Relaxed structures: P63/mmc TiSe(10-10) on Fm-3m NbN(100)

4 cells of TiSe(10-10) on 9 of NbN(100), with [2-423] along [011]; the film is strained by −2.2% and −3.3% in the plane and +2.3% along its normal. The learned potential PET-MAD placed the film on the substrate, for up to three pairs of terminations. DFT then relaxed up to 6 Å on each side of the interface, with the rest of the substrate held and the rest of the film rigid, and the same atoms of each slab alone.

The interface (54 N, 54 Nb, 32 Se and 32 Ti atoms), relaxed in r2SCAN+rVV10:
172
Lattice="9.3429 0 0 0 9.3429 0 0 0 38.4" pbc="T T F"
N 0.008 0.002 6.738
N 3.122 0.002 6.738
N 6.237 0.002 6.738
N 0.008 3.116 6.738
N 3.122 3.116 6.738
N 6.237 3.116 6.738
N 0.008 6.23 6.738
N 3.122 6.23 6.738
N 6.237 6.23 6.738
Nb 1.563 1.558 7.013
Nb 4.677 1.558 7.013
Nb 7.792 1.558 7.013
Nb 1.563 4.672 7.013
Nb 4.677 4.672 7.013
Nb 7.792 4.672 7.013
Nb 1.563 7.786 7.013
Nb 4.677 7.786 7.013
Nb 7.792 7.786 7.013
Nb 0.001 0.001 8.935
Nb 3.115 0.001 8.935
Nb 6.229 0.001 8.935
Nb 0.001 3.116 8.935
Nb 3.115 3.116 8.935
Nb 6.229 3.116 8.935
Nb 0.001 6.23 8.935
Nb 3.115 6.23 8.935
Nb 6.229 6.23 8.935
N 1.558 1.559 9.123
N 4.673 1.559 9.123
N 7.787 1.559 9.123
N 1.558 4.673 9.123
N 4.673 4.673 9.123
N 7.787 4.673 9.123
N 1.558 7.788 9.123
N 4.673 7.788 9.123
N 7.787 7.788 9.123
N 0 0 11.289
N 3.114 0 11.289
N 6.229 0 11.289
Nb 1.557 1.557 11.289
Nb 4.671 1.557 11.289
Nb 7.786 1.557 11.289
N 0 3.114 11.289
N 3.114 3.114 11.289
N 6.229 3.114 11.289
Nb 1.557 4.671 11.289
Nb 4.671 4.671 11.289
Nb 7.786 4.671 11.289
N 0 6.229 11.289
N 3.114 6.229 11.289
N 6.229 6.229 11.289
Nb 1.557 7.786 11.289
Nb 4.671 7.786 11.289
Nb 7.786 7.786 11.289
Nb 3.155 0.186 13.445
N 4.884 1.577 13.398
N 7.716 1.708 13.428
Nb 0.086 3.069 13.421
N 7.96 4.713 13.431
Nb 6.208 6.067 13.426
Nb 2.928 6.246 13.441
N 4.662 7.776 13.432
N 1.562 7.996 13.424
Nb 6.424 9.295 13.418
Nb 9.156 0.015 13.456
Nb 3.131 2.937 13.451
Nb 6.238 3.332 13.498
N 4.484 4.673 13.471
Nb 0.179 6.267 13.47
N 1.472 1.474 13.575
N 1.594 4.55 13.551
N 7.809 7.618 13.556
Nb 4.523 1.567 15.537
N 6.133 0.07 15.6
Nb 7.814 1.387 15.608
N 6.237 2.941 15.637
Nb 7.642 4.627 15.607
N 3.22 6.186 15.63
Nb 1.555 7.645 15.592
N 3.104 9.228 15.639
N 9.335 3.079 15.69
N 3.104 3.225 15.702
Nb 4.784 4.622 15.688
N 6.265 6.249 15.678
N 9.202 6.225 15.66
Nb 4.75 7.757 15.674
N 0.109 9.296 15.71
Nb 1.645 1.547 15.841
Nb 1.525 4.748 15.797
Nb 7.737 7.861 15.808
N 7.844 1.514 17.735
N 4.736 1.566 17.711
Nb 6.19 3.14 17.738
Nb 6.305 9.218 17.732
Nb 3.137 0.155 17.779
Nb 3.071 3.009 17.821
Nb 0.149 3.152 17.81
N 7.748 4.601 17.755
Nb 0.06 6.098 17.771
Nb 3.005 6.231 17.788
Nb 6.265 6.367 17.839
N 1.559 7.793 17.785
N 4.607 7.756 17.833
Nb 9.289 9.219 17.815
N 4.682 4.69 17.852
N 1.661 4.629 18.045
N 1.475 1.492 18.103
N 7.864 7.698 18.099
Se 6.802 2.42 20.335
Se 4.194 0.305 20.357
Se 8.984 4.94 20.378
Se 2.385 6.833 20.417
Ti 9.176 2.664 21.43
Ti 0.049 7.265 21.388
Ti 4.657 7.374 21.432
Ti 6.501 0.084 21.547
Ti 4.573 2.612 21.462
Ti 1.858 4.637 21.64
Ti 6.675 4.627 21.601
Ti 1.986 9.154 21.572
Se 8.966 0.222 22.331
Se 2.143 2.291 22.354
Se 4.324 4.911 22.364
Se 6.924 7.067 22.36
Se 5.446 1.354 23.454
Se 7.964 3.509 23.456
Se 0.793 6.007 23.462
Se 3.324 8.148 23.454
Ti 1.027 3.653 24.29
Ti 5.626 3.762 24.296
Ti 0.965 8.41 24.281
Ti 5.723 8.352 24.286
Ti 7.74 1.115 24.445
Ti 3.063 1.088 24.461
Ti 3.074 5.772 24.468
Ti 7.743 5.79 24.461
Se 0.795 1.309 25.503
Se 3.276 3.499 25.505
Se 5.473 5.999 25.508
Se 7.957 8.189 25.504
Se 4.381 0.082 26.5
Se 6.717 2.417 26.5
Se 9.052 4.753 26.5
Se 2.045 7.089 26.5
Ti 2.076 0.051 27.567
Ti 6.686 0.112 27.568
Ti 4.411 2.386 27.567
Ti 9.021 2.447 27.568
Ti 6.747 4.722 27.567
Ti 2.014 4.783 27.568
Ti 4.35 7.119 27.568
Ti 9.083 7.058 27.567
Se 9.049 0.08 28.424
Se 2.042 2.416 28.424
Se 4.378 4.752 28.424
Se 6.713 7.088 28.424
Se 5.554 1.257 29.682
Se 7.889 3.593 29.682
Se 0.882 5.929 29.682
Se 3.218 8.264 29.682
Ti 8.034 1.115 30.369
Ti 3.081 1.399 30.367
Ti 1.027 3.451 30.369
Ti 5.417 3.734 30.367
Ti 3.363 5.787 30.369
Ti 7.753 6.07 30.367
Ti 5.698 8.123 30.369
Ti 0.746 8.406 30.367
Se 0.884 1.258 31.718
Se 3.22 3.593 31.718
Se 5.556 5.929 31.718
Se 7.892 8.265 31.718

The strained slab of P63/mmc TiSe(10-10) alone (32 Se and 32 Ti atoms), relaxed in r2SCAN+rVV10:
64
Lattice="9.3429 0 0 0 9.3429 0 0 0 25.6" pbc="T T F"
Se 6.852 1.959 7.061
Se 9.188 4.295 7.061
Se 2.181 6.63 7.061
Se 4.516 8.966 7.061
Ti 4.636 1.84 8.383
Ti 9.069 2.078 8.384
Ti 6.972 4.175 8.383
Ti 2.062 4.414 8.384
Ti 9.307 6.511 8.383
Ti 4.397 6.75 8.384
Ti 2.3 8.847 8.383
Ti 6.733 9.086 8.384
Se 2.18 1.959 9.06
Se 4.516 4.295 9.06
Se 6.852 6.63 9.06
Se 9.188 8.966 9.06
Se 5.681 0.789 10.313
Se 8.017 3.125 10.313
Se 1.01 5.461 10.313
Se 3.346 7.797 10.313
Ti 3.313 0.822 11.133
Ti 8.05 0.756 11.132
Ti 1.043 3.092 11.132
Ti 5.649 3.158 11.133
Ti 3.379 5.428 11.132
Ti 7.985 5.493 11.133
Ti 0.977 7.829 11.133
Ti 5.714 7.763 11.132
Se 1.01 0.789 12.263
Se 3.345 3.125 12.263
Se 5.681 5.461 12.263
Se 8.017 7.796 12.263
Se 6.849 1.956 13.276
Se 9.184 4.292 13.276
Se 2.177 6.628 13.276
Se 4.513 8.963 13.276
Ti 4.543 1.925 14.344
Ti 9.153 1.986 14.344
Ti 2.146 4.322 14.344
Ti 6.879 4.261 14.344
Ti 9.215 6.597 14.344
Ti 4.482 6.657 14.344
Ti 2.208 8.932 14.344
Ti 6.818 8.993 14.344
Se 2.174 1.955 15.201
Se 4.51 4.291 15.201
Se 6.845 6.626 15.201
Se 9.181 8.962 15.201
Se 5.686 0.796 16.458
Se 8.022 3.132 16.458
Se 1.014 5.467 16.458
Se 3.35 7.803 16.458
Ti 8.166 0.654 17.145
Ti 3.213 0.937 17.143
Ti 1.159 2.99 17.145
Ti 5.549 3.273 17.143
Ti 3.495 5.325 17.145
Ti 7.885 5.609 17.143
Ti 5.83 7.661 17.145
Ti 0.878 7.944 17.143
Se 1.016 0.796 18.494
Se 3.352 3.132 18.494
Se 5.688 5.468 18.494
Se 8.024 7.804 18.494
